Relaxed structures: Ia-3 Dy2O3(110) on F-43m BP(110)

1 cell of Dy2O3(110) on 6 of BP(110), with [1-11] along [1-1-4]; the film is strained by +4.9% and +4.9% in the plane and −3.5% along its normal. The learned potential PET-MAD placed the film on the substrate, for up to three pairs of terminations. DFT then relaxed up to 6 Å on each side of the interface, with the rest of the substrate held and the rest of the film rigid, and the same atoms of each slab alone.

The interface (84 B, 40 Dy, 60 O and 84 P atoms), relaxed in r2SCAN+rVV10:
268
Lattice="3.201 9.0539 0 -9.6031 0 0 0 0 53.76" pbc="T T F"
P -6.402 1.087 7.101
P -3.201 1.087 7.101
P 0.001 1.087 7.101
P -6.402 5.614 7.101
P -3.201 5.614 7.101
P 0 5.614 7.101
B -8.002 2.029 7.572
B -4.801 2.029 7.572
B -1.599 2.029 7.572
B -4.8 6.556 7.572
B -1.599 6.556 7.572
B 1.602 6.556 7.572
B -6.402 0.004 8.819
B -3.201 0.004 8.819
B 0 0.004 8.819
P -8.002 3.427 8.842
P -4.801 3.427 8.842
P -1.6 3.427 8.842
B -6.402 4.531 8.819
B -3.201 4.531 8.819
B 0 4.531 8.819
P -4.801 7.954 8.842
P -1.6 7.954 8.842
P 1.601 7.954 8.842
P -6.401 1.128 10.439
P -3.2 1.128 10.439
P 0.001 1.128 10.439
P -6.401 5.655 10.439
P -3.2 5.655 10.439
P 0.001 5.655 10.439
B -8.002 2.262 10.453
B -4.801 2.262 10.453
B -1.599 2.262 10.453
B -4.801 6.789 10.453
B -1.599 6.789 10.453
B 1.602 6.789 10.453
B -6.402 0 12.046
B -3.201 0 12.046
B 0 0 12.046
P -8.003 3.395 12.046
P -4.802 3.395 12.046
P -1.6 3.395 12.046
B -6.402 4.527 12.046
B -3.201 4.527 12.046
B 0 4.527 12.046
P -4.802 7.922 12.046
P -1.6 7.922 12.046
P 1.601 7.922 12.046
P -6.402 1.132 13.646
P -3.201 1.132 13.646
P 0 1.132 13.646
B -8.003 2.264 13.646
B -4.802 2.264 13.646
B -1.601 2.264 13.646
P -6.402 5.659 13.646
P -3.201 5.659 13.646
P 0 5.659 13.646
B -4.802 6.79 13.646
B -1.6 6.79 13.646
B 1.601 6.79 13.646
B -6.402 0 15.247
B -3.201 0 15.247
B 0 0 15.247
P -8.003 3.395 15.247
P -4.802 3.395 15.247
P -1.6 3.395 15.247
B -6.402 4.527 15.247
B -3.201 4.527 15.247
B 0 4.527 15.247
P -4.802 7.922 15.247
P -1.6 7.922 15.247
P 1.601 7.922 15.247
P -6.402 1.132 16.848
P -3.201 1.132 16.848
P 0 1.132 16.848
B -8.003 2.264 16.848
B -4.802 2.264 16.848
B -1.601 2.264 16.848
P -6.402 5.659 16.848
P -3.201 5.659 16.848
P 0 5.659 16.848
B -4.802 6.79 16.848
B -1.6 6.79 16.848
B 1.601 6.79 16.848
B -6.402 0 18.448
B -3.201 0 18.448
B 0 0 18.448
P -8.003 3.395 18.448
P -4.802 3.395 18.448
P -1.6 3.395 18.448
B -6.402 4.527 18.448
B -3.201 4.527 18.448
B 0 4.527 18.448
P -4.802 7.922 18.448
P -1.6 7.922 18.448
P 1.601 7.922 18.448
P -6.402 1.132 20.048
P -3.201 1.132 20.048
P 0 1.132 20.048
B -8.003 2.264 20.048
B -4.802 2.264 20.048
B -1.601 2.264 20.048
P -6.402 5.659 20.048
P -3.201 5.659 20.048
P 0 5.659 20.048
B -4.802 6.79 20.048
B -1.6 6.79 20.048
B 1.601 6.79 20.048
B -6.402 0 21.649
B -3.201 0 21.649
B 0 0 21.649
P -8.003 3.395 21.649
P -4.802 3.395 21.649
P -1.6 3.395 21.649
B -6.402 4.527 21.649
B -3.201 4.527 21.649
B 0 4.527 21.649
P -4.802 7.922 21.649
P -1.6 7.922 21.649
P 1.601 7.922 21.649
P -0.002 1.134 23.249
B -8.003 2.259 23.243
P -6.401 5.662 23.242
P -0.005 5.665 23.243
B 1.597 6.79 23.243
P -6.403 1.126 23.282
P -3.201 1.133 23.252
B -4.803 2.262 23.261
B -1.603 2.265 23.255
P -3.202 5.657 23.25
B -4.799 6.793 23.253
B -1.605 6.798 23.257
B -3.202 -0.001 24.85
P -8.011 3.385 24.841
B -6.408 4.506 24.819
B -0.005 4.524 24.829
P 1.602 7.916 24.849
B -6.398 9.035 24.835
P -4.802 3.391 24.872
P -1.6 3.397 24.867
B -3.199 4.536 24.853
P -4.793 7.914 24.871
P -1.609 7.93 24.872
B -3.205 9.053 24.914
B -7.987 2.226 26.412
P -6.381 5.652 26.42
P -0.027 5.684 26.44
B 1.597 6.74 26.413
P 0.003 1.128 26.464
P -3.192 1.181 26.463
B -4.833 2.241 26.483
B -1.574 2.287 26.488
P -3.189 5.66 26.477
B -4.799 6.768 26.451
B -1.613 6.817 26.477
P -6.424 1.099 26.584
B -6.379 4.293 27.737
B -0.027 4.319 27.733
B -6.39 8.741 27.714
B -0.03 8.82 27.705
B -3.137 4.433 27.893
P -8.016 3.377 28.04
P -4.691 3.412 28.073
P 1.573 7.826 28.095
P -1.659 7.941 28.144
P -1.575 3.369 28.224
P -4.829 7.754 28.19
B -6.551 0.019 28.357
O -4.589 2.655 29.471
O -6.753 0.618 29.652
Dy -0.167 0.868 30.158
Dy -0.148 7.288 30.448
Dy -6.71 2.843 30.458
Dy -3.562 4.986 30.533
O -2.213 0.395 30.608
O -1.434 5.564 30.592
O -5.865 4.822 30.741
O 0.705 2.653 30.946
O -5.88 8.666 31.783
Dy -3.585 1.46 31.863
O 0.994 6.135 31.936
Dy -0.423 4.269 32.021
Dy -3.559 8.713 31.977
O -2.826 3.61 32.13
O -1.248 8.319 32.062
O -5.859 1.83 32.203
Dy -6.315 6.351 32.225
O -3.957 6.498 32.163
O -2.509 0.735 33.644
O 0.486 2.771 33.657
Dy 0.102 7.448 33.701
Dy -0.153 0.572 33.846
O -5.747 4.726 33.797
Dy -3.408 5.062 33.874
O -7.459 0.332 34.038
O -1.037 5.372 33.955
Dy -6.858 2.662 34.086
O 2.373 7.383 34.149
Dy -0.422 3.757 35.454
O -4.086 6.498 35.495
O -0.917 8.23 35.495
O -2.833 3.693 35.623
Dy -3.209 1.397 35.666
O -5.497 1.813 35.705
Dy -6.377 5.871 35.662
O -0.807 1.521 35.834
O -7.721 3.936 35.835
Dy -3.164 8.613 35.876
O -0.789 5.086 37.243
O 2.135 7.208 37.163
Dy -3.183 5.259 37.252
O -7.698 0.678 37.37
Dy -6.599 2.796 37.468
Dy -0.196 7.324 37.469
O -5.495 4.918 37.568
Dy -0.41 0.337 37.684
O -2.8 0.51 37.694
O -2.524 7.442 37.775
O -5.475 1.659 39.1
O -2.785 4.075 39.102
Dy -6.83 6.036 39.06
O -7.701 3.785 39.23
O -0.758 1.903 39.313
Dy -0.384 4.199 39.272
Dy -3.619 8.776 39.273
O 0.525 6.422 39.442
O -5.905 8.151 39.442
Dy -3.173 1.839 39.482
O -5.705 5.247 40.85
O -2.736 7.298 40.77
Dy -6.346 2.936 40.859
O -2.559 0.202 40.976
Dy -0.195 0.534 41.075
Dy -3.4 5.062 41.075
O -7.434 0.868 41.175
O -1.093 4.875 41.303
Dy -0.453 7.185 41.291
O -4.061 2.823 41.381
O -0.887 1.994 42.7
O -7.359 3.708 42.709
Dy -3.611 8.278 42.664
O -6.062 8.21 42.835
Dy -3.197 1.331 42.865
Dy -6.412 5.93 42.853
O 0.908 6.332 42.908
Dy 0.045 4.12 43.048
O -1.305 8.464 43.022
O -3.995 6.022 43.07
O -7.25 0.612 44.381
O -4.36 2.655 44.387
Dy -0.045 0.748 44.49
O -1.287 5.27 44.609
O -2.312 0.422 44.779
Dy -6.651 2.819 44.758
Dy -0.155 7.4 44.81
O -6.02 5.066 44.914
Dy -3.612 4.917 45.029
O 0.603 2.952 45.084
Dy -3.808 1.577 46.189
O -1.442 8.477 46.172
Dy -0.483 4.315 46.325
O 0.996 6.068 46.342
O -5.995 8.587 46.256
Dy -3.583 8.784 46.322
O -4.122 6.514 46.434
O -2.508 3.451 46.511
Dy -6.356 6.528 46.479
O -5.988 1.845 46.621

The strained slab of Ia-3 Dy2O3(110) alone (40 Dy and 60 O atoms), relaxed in r2SCAN+rVV10:
100
Lattice="3.201 9.0539 0 -9.6031 0 0 0 0 30.24" pbc="T T F"
O -4.381 2.725 6.835
O -7.352 0.59 6.906
Dy 0.071 0.824 7.064
O -1.573 5.559 7.121
O -2.196 0.217 7.182
Dy -6.543 2.745 7.22
Dy -0.251 7.321 7.23
Dy -3.702 4.766 7.369
O -6.007 4.911 7.435
O 0.594 2.832 7.454
Dy -3.578 1.474 8.484
O 0.856 6.22 8.649
Dy -0.499 4.287 8.744
O -6 8.623 8.746
O -1.303 8.326 8.771
Dy -3.649 8.71 8.845
O -2.753 3.63 8.992
O -4.05 6.428 8.951
O -5.888 1.841 9.061
Dy -6.376 6.318 9.053
O -2.549 0.72 10.435
O 0.402 2.788 10.366
Dy 0.043 7.486 10.492
O -5.806 4.725 10.595
Dy -0.247 0.558 10.702
Dy -3.434 5.078 10.684
O -1.079 5.404 10.742
O -7.543 0.368 10.9
Dy -6.915 2.662 10.89
O 2.264 7.341 10.97
Dy -0.477 3.772 12.257
O -4.141 6.513 12.298
O -0.971 8.245 12.298
O -2.888 3.708 12.426
Dy -3.264 1.411 12.469
O -5.552 1.828 12.508
Dy -6.432 5.886 12.465
O -0.861 1.535 12.637
O -7.775 3.95 12.638
Dy -3.218 8.627 12.679
O -0.844 5.101 14.046
O 2.081 7.223 13.966
Dy -3.237 5.274 14.054
O -7.752 0.693 14.173
Dy -6.653 2.811 14.271
Dy -0.25 7.339 14.272
O -5.549 4.933 14.371
Dy -0.465 0.351 14.487
O -2.855 0.524 14.497
O -2.578 7.456 14.578
O -5.53 1.674 15.903
O -2.84 4.09 15.905
Dy -6.884 6.051 15.863
O -7.756 3.799 16.033
O -0.813 1.918 16.116
Dy -0.439 4.213 16.075
Dy -3.674 8.791 16.076
O 0.47 6.437 16.245
O -5.96 8.165 16.245
Dy -3.227 1.853 16.285
O -2.791 7.313 17.573
Dy -6.4 2.951 17.662
O -5.759 5.261 17.653
O -2.613 0.216 17.779
Dy -0.25 0.549 17.878
Dy -3.454 5.077 17.878
O -7.488 0.882 17.977
O -1.147 4.89 18.106
Dy -0.507 7.2 18.094
O -4.115 2.838 18.184
O -0.942 2.009 19.502
O -7.414 3.723 19.512
Dy -3.666 8.292 19.467
O -6.116 8.225 19.637
Dy -3.251 1.345 19.668
Dy -6.467 5.944 19.656
O 0.853 6.346 19.711
O -1.359 8.479 19.825
Dy -0.009 4.135 19.851
O -4.05 6.036 19.873
O -7.304 0.626 21.184
O -4.415 2.67 21.189
Dy -0.1 0.762 21.293
O -1.342 5.285 21.412
O -2.366 0.436 21.582
Dy -6.705 2.834 21.561
Dy -0.209 7.415 21.613
O -6.075 5.081 21.717
Dy -3.667 4.931 21.832
O 0.548 2.967 21.887
Dy -3.862 1.591 22.991
O -1.496 8.492 22.975
Dy -0.538 4.33 23.128
O 0.942 6.082 23.145
O -6.05 8.601 23.059
Dy -3.637 8.798 23.125
O -4.176 6.529 23.237
O -2.563 3.466 23.314
Dy -6.41 6.542 23.282
O -6.042 1.859 23.424

The interface (84 B, 40 Dy, 60 O and 84 P atoms), relaxed in r2SCAN+rVV10:
268
Lattice="3.201 9.0539 0 -9.6031 0 0 0 0 53.76" pbc="T T F"
P -6.402 1.087 6.985
P -3.201 1.087 6.985
P 0.001 1.087 6.985
P -6.402 5.614 6.985
P -3.201 5.614 6.985
P 0 5.614 6.985
B -8.002 2.029 7.456
B -4.801 2.029 7.456
B -1.599 2.029 7.456
B -4.8 6.556 7.456
B -1.599 6.556 7.456
B 1.602 6.556 7.456
B -6.402 0.004 8.704
B -3.201 0.004 8.704
B 0 0.004 8.704
P -8.002 3.427 8.727
P -4.801 3.427 8.727
P -1.6 3.427 8.727
B -6.402 4.531 8.704
B -3.201 4.531 8.704
B 0 4.531 8.704
P -4.801 7.954 8.727
P -1.6 7.954 8.727
P 1.601 7.954 8.727
P -6.401 1.128 10.324
P -3.2 1.128 10.324
P 0.001 1.128 10.324
B -8.002 2.262 10.337
B -4.801 2.262 10.337
B -1.599 2.262 10.337
P -6.401 5.655 10.324
P -3.2 5.655 10.324
P 0.001 5.655 10.324
B -4.801 6.789 10.337
B -1.599 6.789 10.337
B 1.602 6.789 10.337
B -6.402 0 11.931
B -3.201 0 11.931
B 0 0 11.931
P -8.003 3.395 11.931
P -4.802 3.395 11.931
P -1.6 3.395 11.931
B -6.402 4.527 11.931
B -3.201 4.527 11.931
B 0 4.527 11.931
P -4.802 7.922 11.931
P -1.6 7.922 11.931
P 1.601 7.922 11.931
P -6.402 1.132 13.531
P -3.201 1.132 13.531
P 0 1.132 13.531
B -8.003 2.264 13.531
B -4.802 2.264 13.531
B -1.601 2.264 13.531
P -6.402 5.659 13.531
P -3.201 5.659 13.531
P 0 5.659 13.531
B -4.802 6.79 13.531
B -1.6 6.79 13.531
B 1.601 6.79 13.531
B -6.402 0 15.132
B -3.201 0 15.132
B 0 0 15.132
P -8.003 3.395 15.132
P -4.802 3.395 15.132
P -1.6 3.395 15.132
B -6.402 4.527 15.132
B -3.201 4.527 15.132
B 0 4.527 15.132
P -4.802 7.922 15.132
P -1.6 7.922 15.132
P 1.601 7.922 15.132
P -6.402 1.132 16.732
P -3.201 1.132 16.732
P 0 1.132 16.732
B -8.003 2.264 16.732
B -4.802 2.264 16.732
B -1.601 2.264 16.732
P -6.402 5.659 16.732
P -3.201 5.659 16.732
P 0 5.659 16.732
B -4.802 6.79 16.732
B -1.6 6.79 16.732
B 1.601 6.79 16.732
B -6.402 0 18.333
B -3.201 0 18.333
B 0 0 18.333
P -8.003 3.395 18.333
P -4.802 3.395 18.333
P -1.6 3.395 18.333
B -6.402 4.527 18.333
B -3.201 4.527 18.333
B 0 4.527 18.333
P -4.802 7.922 18.333
P -1.6 7.922 18.333
P 1.601 7.922 18.333
P -6.402 1.132 19.933
P -3.201 1.132 19.933
P 0 1.132 19.933
B -8.003 2.264 19.933
B -4.802 2.264 19.933
B -1.601 2.264 19.933
P -6.402 5.659 19.933
P -3.201 5.659 19.933
P 0 5.659 19.933
B -4.802 6.79 19.933
B -1.6 6.79 19.933
B 1.601 6.79 19.933
B -6.402 0 21.534
B -3.201 0 21.534
B 0 0 21.534
P -8.003 3.395 21.534
P -4.802 3.395 21.534
P -1.6 3.395 21.534
B -6.402 4.527 21.534
B -3.201 4.527 21.534
B 0 4.527 21.534
P -4.802 7.922 21.534
P -1.6 7.922 21.534
P 1.601 7.922 21.534
P -6.403 1.128 23.131
P -3.203 1.133 23.13
P 0.001 1.137 23.117
B -7.996 2.269 23.135
B -4.806 2.269 23.143
B -1.604 2.266 23.119
P -3.203 5.66 23.139
P 0 5.661 23.134
B -1.603 6.788 23.135
B 1.604 6.782 23.139
P -6.4 5.65 23.175
B -4.803 6.787 23.155
B -6.404 0.005 24.729
P -7.99 3.398 24.749
P -1.603 3.4 24.719
B -3.212 4.536 24.743
B 0.009 4.516 24.722
P -1.606 7.914 24.744
P 1.606 7.899 24.748
B -6.408 9.031 24.678
B 0.002 9.025 24.708
P -4.806 3.398 24.762
B -6.398 4.534 24.819
P -4.809 7.919 24.775
P 0.011 1.124 26.249
B -1.601 2.203 26.249
P -6.394 1.134 26.334
P -3.203 1.12 26.303
B -8.014 2.231 26.303
B -4.787 2.249 26.34
P -3.225 5.728 26.37
P 0.013 5.682 26.351
B -4.851 6.819 26.448
B -1.586 6.792 26.359
B 1.63 6.774 26.371
P -6.408 5.615 26.528
B 0.022 4.221 27.535
B -3.244 4.279 27.567
B 0.013 8.822 27.629
B -6.391 8.902 27.623
B -3.128 9.014 27.783
P -1.627 3.328 27.874
P -8.058 3.195 28.043
P -1.582 7.889 28.034
P -4.787 3.271 28.054
P 1.644 7.944 28.069
P -4.738 8.089 28.06
B -6.467 4.363 28.274
O -6.561 4.817 29.618
O -4.751 7.488 29.551
Dy -2.982 2.558 30.303
Dy -6.019 0.044 30.397
Dy -0.091 4.35 30.407
O -2.184 4.759 30.523
Dy -6.851 6.803 30.521
O -3.986 0.634 30.757
O -0.955 2.277 30.795
O 0.649 6.367 30.846
O -7.068 1.377 31.73
Dy -3.462 5.658 31.93
O -4.155 3.428 31.959
O 2.297 8.461 32.043
Dy -6.399 3.553 32.059
O -2.527 7.771 32.133
Dy 0.027 8.069 32.06
Dy 0.234 1.442 32.323
O 0.946 3.733 32.319
O -5.801 5.843 32.264
Dy -6.192 0.341 33.709
O -2.495 4.938 33.733
O 0.706 6.667 33.81
O -3.823 0.397 33.9
Dy -3.392 2.676 33.924
Dy -6.667 7.287 33.903
O -1.112 2.307 33.985
O -5.849 2.609 34.024
O -8.48 0.152 34.083
Dy -0.223 4.554 34.107
O -5.55 5.947 35.396
Dy -0.232 7.896 35.485
O -2.625 8.069 35.476
O 1.082 3.423 35.603
Dy -0.017 1.305 35.701
Dy -3.219 5.831 35.703
O 2.08 8.237 35.801
O -3.815 3.592 35.927
Dy -6.205 3.765 35.917
O -0.891 5.714 36.008
O -3.83 0.026 37.335
O -1.14 2.442 37.334
Dy -6.188 7.119 37.293
O -8.518 0.317 37.464
O -5.857 2.198 37.547
Dy 0.205 4.379 37.506
Dy -3.03 8.957 37.505
Dy -3.443 2.263 37.715
O -7.112 5.005 37.675
O -3.939 6.733 37.675
O -0.678 5.857 39.004
Dy -0.27 1.165 39.092
O 2.29 7.909 39.083
O -4.057 3.9 39.209
Dy -6.42 3.568 39.309
Dy -0.015 8.094 39.308
O 0.818 3.234 39.408
Dy -2.962 5.971 39.525
O -2.322 8.28 39.536
O -2.555 1.278 39.614
O -8.9 0.399 40.944
O -5.731 2.131 40.943
Dy 0.209 4.871 40.902
Dy -3.439 2.757 41.111
O -6.984 4.935 41.071
Dy -6.607 7.232 41.114
O -4.319 6.816 41.153
Dy -6.653 0.016 41.324
O -2.096 4.693 41.283
O 0.593 7.108 41.282
O -2.38 1.41 42.609
Dy -6.645 3.37 42.697
O 0.574 3.542 42.679
O -2.112 7.956 42.843
Dy -0.012 1.307 42.889
Dy -3.213 5.841 42.908
O -4.334 3.732 42.983
Dy 0.21 8.322 43.095
O -7.293 1.167 43.227
O 2.579 8.133 43.157
Dy -3.03 2.654 44.542
O -7.072 4.603 44.527
O -2.139 4.818 44.638
O -4.349 6.971 44.598
O -0.733 2.227 44.849
Dy 0.146 4.434 44.752
O 0.564 6.767 44.83
O -3.901 0.462 44.942
Dy -2.986 8.882 44.857
Dy -6.652 6.911 45.118
O -7.174 1.329 46.172
O -4.214 3.469 46.174
Dy -3.589 5.695 46.24
Dy -6.44 3.681 46.382
Dy -0.032 8.103 46.378
O 2.218 8.636 46.444
Dy 0.35 1.509 46.541
O -2.134 7.444 46.496
O 0.857 3.641 46.69
O -5.74 5.736 46.761

The strained slab of Ia-3 Dy2O3(110) alone (40 Dy and 60 O atoms), relaxed in r2SCAN+rVV10:
100
Lattice="3.201 9.0539 0 -9.6031 0 0 0 0 30.24" pbc="T T F"
O -7.126 4.484 6.834
Dy -2.835 2.583 6.985
O -2.096 4.689 7.036
O -4.448 7.222 6.969
O -4.012 0.604 7.142
Dy 0.228 4.434 7.146
Dy -2.957 8.846 7.146
O -0.778 2.24 7.212
O 0.653 6.549 7.301
Dy -6.645 6.627 7.286
O -7.081 1.271 8.375
Dy -3.436 5.694 8.432
O -4.09 3.389 8.545
Dy 0.071 8.134 8.648
Dy -6.422 3.527 8.701
O 2.367 8.419 8.672
O -2.33 7.777 8.851
Dy 0.234 1.394 8.967
O 0.909 3.697 9.071
O -5.818 5.734 9.065
Dy -6.157 0.359 10.4
O -2.512 4.96 10.376
O 0.688 6.684 10.421
O -3.79 0.43 10.544
O -1.138 2.285 10.598
Dy -3.41 2.719 10.594
Dy -6.673 7.288 10.585
O -8.484 0.177 10.747
O -5.816 2.565 10.732
Dy -0.266 4.575 10.784
O -5.555 5.966 12.057
Dy -0.237 7.915 12.146
O -2.631 8.088 12.137
O 1.077 3.442 12.264
Dy -0.023 1.324 12.362
Dy -3.224 5.85 12.364
O 2.075 8.256 12.462
O -3.821 3.611 12.589
Dy -6.211 3.784 12.579
O -0.896 5.733 12.67
O -3.836 0.045 13.997
O -1.146 2.461 13.995
Dy -6.193 7.138 13.955
O -8.523 0.336 14.125
O -5.863 2.217 14.208
Dy 0.199 4.398 14.168
Dy -3.036 8.976 14.166
O -7.118 5.024 14.337
O -3.945 6.752 14.336
Dy -3.448 2.282 14.377
O -0.684 5.877 15.665
O 2.285 7.928 15.744
Dy -0.275 1.184 15.753
O -4.062 3.919 15.871
Dy -6.426 3.587 15.97
Dy -0.02 8.113 15.97
O 0.813 3.253 16.069
Dy -2.967 5.99 16.186
O -2.328 8.299 16.198
O -2.561 1.297 16.275
O -8.905 0.418 17.605
O -5.736 2.15 17.604
Dy 0.203 4.89 17.563
O -6.989 4.954 17.732
Dy -3.445 2.776 17.772
O -4.325 6.835 17.815
Dy -6.613 7.251 17.776
O -2.101 4.712 17.944
O 0.588 7.127 17.944
Dy -6.658 0.035 17.985
O -2.385 1.429 19.27
O 0.568 3.561 19.341
Dy -6.65 3.389 19.358
O -2.118 7.975 19.505
Dy -0.017 1.326 19.55
O -4.34 3.751 19.645
Dy -3.218 5.86 19.569
O 2.573 8.152 19.819
Dy 0.205 8.341 19.756
O -7.298 1.186 19.889
Dy -3.035 2.673 21.204
O -7.077 4.622 21.188
O -2.144 4.837 21.3
O -4.354 6.99 21.26
Dy 0.141 4.453 21.413
O -0.738 2.246 21.51
O 0.559 6.786 21.491
Dy -2.992 8.901 21.518
O -3.906 0.481 21.603
Dy -6.658 6.93 21.779
O -7.18 1.348 22.833
O -4.22 3.487 22.835
Dy -3.594 5.714 22.901
Dy -6.445 3.7 23.043
Dy -0.038 8.122 23.039
O 2.213 8.655 23.105
Dy 0.345 1.528 23.202
O -2.14 7.463 23.158
O 0.852 3.66 23.351
O -5.745 5.755 23.422
